Relaxed structures: P63/mmc Hf(10-10) on P4/mmm Ca3BN3(110)

5 cells of Hf(10-10) on 2 of Ca3BN3(110), with [0001] along [1-10]; the film is strained by +1.8% and −0.2% in the plane and −0.5% along its normal. The learned potential PET-MAD placed the film on the substrate, for up to three pairs of terminations. DFT then relaxed up to 6 Å on each side of the interface, with the rest of the substrate held and the rest of the film rigid, and the same atoms of each slab alone.

The interface (B18Ca54Hf50N54), relaxed in r2SCAN+rVV10:
176
Lattice="5.0128 0 0 0 16.1975 0 0 0 48" pbc="T T F"
Ca 2.508 2.194 6.93
B 0 4.04 6.937
Ca 2.509 5.897 6.93
Ca 2.508 10.293 6.93
B 0 12.139 6.937
Ca 2.509 13.996 6.93
N 5.007 2.688 6.986
N 0.003 5.391 6.993
N 2.503 8.093 7.04
N 5.007 10.787 6.986
N 0.003 13.49 6.993
N 2.503 16.192 7.04
Ca 0.003 8.097 7.067
Ca 0.003 16.195 7.067
Ca 0 2.271 9.441
B 2.507 4.05 9.445
Ca 0.002 5.825 9.443
Ca 0 10.369 9.441
B 2.507 12.149 9.445
Ca 0.002 13.924 9.443
N 2.504 2.705 9.452
N 2.509 5.395 9.456
N 0 8.097 9.453
Ca 2.507 8.096 9.487
N 2.504 10.804 9.452
N 2.509 13.494 9.456
N 0 16.196 9.453
Ca 2.507 16.195 9.487
Ca 0 0 11.952
N 2.506 0 11.952
Ca 2.506 2.25 11.952
N 0 2.703 11.952
B 0 4.049 11.952
N 0 5.396 11.952
Ca 2.506 5.848 11.952
Ca 0 8.099 11.952
N 2.506 8.099 11.952
Ca 2.506 10.349 11.952
N 0 10.802 11.952
B 0 12.148 11.952
N 0 13.494 11.952
Ca 2.506 13.947 11.952
N 0 0 14.458
Ca 2.506 0 14.458
Ca 0 2.25 14.458
N 2.506 2.703 14.458
B 2.506 4.049 14.458
N 2.506 5.396 14.458
Ca 0 5.848 14.458
N 0 8.099 14.458
Ca 2.506 8.099 14.458
Ca 0 10.349 14.458
N 2.506 10.802 14.458
B 2.506 12.148 14.458
N 2.506 13.494 14.458
Ca 0 13.947 14.458
Ca 0 0 16.965
N 2.506 0 16.965
Ca 2.506 2.25 16.965
N 0 2.703 16.965
B 0 4.049 16.965
N 0 5.396 16.965
Ca 2.506 5.848 16.965
Ca 0 8.099 16.965
N 2.506 8.099 16.965
Ca 2.506 10.349 16.965
N 0 10.802 16.965
B 0 12.148 16.965
N 0 13.494 16.965
Ca 2.506 13.947 16.965
N 0 0 19.471
Ca 2.506 0 19.471
Ca 0 2.25 19.471
N 2.506 2.703 19.471
B 2.506 4.049 19.471
N 2.506 5.396 19.471
Ca 0 5.848 19.471
N 0 8.099 19.471
Ca 2.506 8.099 19.471
Ca 0 10.349 19.471
N 2.506 10.802 19.471
B 2.506 12.148 19.471
N 2.506 13.494 19.471
Ca 0 13.947 19.471
Ca 0 0 21.978
N 2.506 0 21.978
Ca 2.506 2.25 21.978
N 0 2.703 21.978
B 0 4.049 21.978
N 0 5.396 21.978
Ca 2.506 5.848 21.978
Ca 0 8.099 21.978
N 2.506 8.099 21.978
Ca 2.506 10.349 21.978
N 0 10.802 21.978
B 0 12.148 21.978
N 0 13.494 21.978
Ca 2.506 13.947 21.978
Ca 2.445 8.106 24.355
N 4.964 8.118 24.429
N 2.434 10.811 24.44
Ca 2.629 16.195 24.438
N 2.526 2.682 24.478
B 2.481 4.03 24.477
N 2.429 5.378 24.468
Ca 4.936 5.818 24.515
Ca 4.944 10.398 24.474
B 2.498 12.157 24.456
N 2.558 13.502 24.474
Ca 0.049 13.875 24.512
Ca 0.022 2.288 24.574
N 0.16 16.173 24.555
Ca 4.876 8.17 26.781
N 4.969 3.122 26.907
N 4.841 5.861 26.904
Ca 2.33 10.453 26.948
N 4.866 10.54 26.876
N 0.046 13.3 26.935
Ca 0.418 15.961 26.879
Ca 2.486 2.359 27.036
Ca 2.311 5.833 26.979
Ca 2.591 13.802 27.056
N 2.974 16.181 27.209
B 4.857 4.494 27.319
B 4.923 11.91 27.322
N 2.381 8.158 27.394
Hf 3.763 0.07 29.125
Hf 4.674 6.073 29.137
Hf 4.692 10.294 29.109
Hf 4.719 3.146 29.192
Hf 4.758 13.192 29.261
Hf 2.223 8.172 29.406
Hf 2.111 4.798 30.23
Hf 2.136 11.536 30.226
Hf 1.866 1.644 30.449
Hf 1.859 14.724 30.456
Hf 4.611 8.178 31.686
Hf 4.563 4.87 31.998
Hf 4.576 11.467 32.005
Hf 4.437 1.672 32.07
Hf 4.434 14.682 32.079
Hf 2.06 6.574 32.793
Hf 2.066 9.77 32.796
Hf 1.989 0.075 33.01
Hf 1.999 3.326 32.964
Hf 2 13.022 32.958
Hf 4.521 0.076 34.766
Hf 4.521 3.316 34.766
Hf 4.521 6.555 34.766
Hf 4.521 9.794 34.766
Hf 4.521 13.034 34.766
Hf 2.014 1.696 35.653
Hf 2.014 4.936 35.653
Hf 2.014 8.175 35.653
Hf 2.014 11.415 35.653
Hf 2.014 14.654 35.653
Hf 4.516 1.695 37.498
Hf 4.516 4.934 37.498
Hf 4.516 8.174 37.498
Hf 4.516 11.414 37.498
Hf 4.516 14.653 37.498
Hf 2.013 0.075 38.405
Hf 2.013 3.314 38.405
Hf 2.013 6.554 38.405
Hf 2.013 9.793 38.405
Hf 2.013 13.033 38.405
Hf 4.521 0.071 40.197
Hf 4.521 3.311 40.197
Hf 4.521 6.55 40.197
Hf 4.521 9.79 40.197
Hf 4.521 13.029 40.197
Hf 2.015 1.691 41.056
Hf 2.015 4.93 41.056
Hf 2.015 8.17 41.056
Hf 2.015 11.409 41.056
Hf 2.015 14.649 41.056

The strained slab of P63/mmc Hf(10-10) alone (Hf50), relaxed in r2SCAN+rVV10:
50
Lattice="5.0128 0 0 0 16.1975 0 0 0 25.6" pbc="T T F"
Hf 4.553 0.066 6.976
Hf 4.553 3.313 6.977
Hf 4.553 6.545 6.977
Hf 4.554 9.789 6.976
Hf 4.553 13.029 6.977
Hf 2.046 1.689 7.807
Hf 2.047 4.928 7.805
Hf 2.047 8.168 7.806
Hf 2.047 11.407 7.806
Hf 2.047 14.648 7.805
Hf 4.553 1.689 9.615
Hf 4.553 4.928 9.616
Hf 4.553 8.168 9.615
Hf 4.553 11.408 9.615
Hf 4.553 14.647 9.616
Hf 2.046 0.07 10.495
Hf 2.046 3.309 10.495
Hf 2.046 6.549 10.495
Hf 2.046 9.788 10.496
Hf 2.046 13.027 10.495
Hf 4.554 0.069 12.362
Hf 4.554 3.308 12.362
Hf 4.554 6.548 12.362
Hf 4.554 9.787 12.362
Hf 4.554 13.027 12.362
Hf 2.047 1.689 13.249
Hf 2.047 4.928 13.249
Hf 2.047 8.168 13.249
Hf 2.047 11.408 13.249
Hf 2.047 14.647 13.249
Hf 4.548 1.688 15.095
Hf 4.548 4.927 15.095
Hf 4.548 8.167 15.095
Hf 4.548 11.406 15.095
Hf 4.548 14.646 15.095
Hf 2.045 0.068 16.001
Hf 2.045 3.307 16.001
Hf 2.045 6.547 16.001
Hf 2.045 9.786 16.001
Hf 2.045 13.026 16.001
Hf 4.554 0.064 17.793
Hf 4.554 3.303 17.793
Hf 4.554 6.543 17.793
Hf 4.554 9.782 17.793
Hf 4.554 13.022 17.793
Hf 2.047 1.684 18.652
Hf 2.047 4.923 18.652
Hf 2.047 8.163 18.652
Hf 2.047 11.402 18.652
Hf 2.047 14.642 18.652
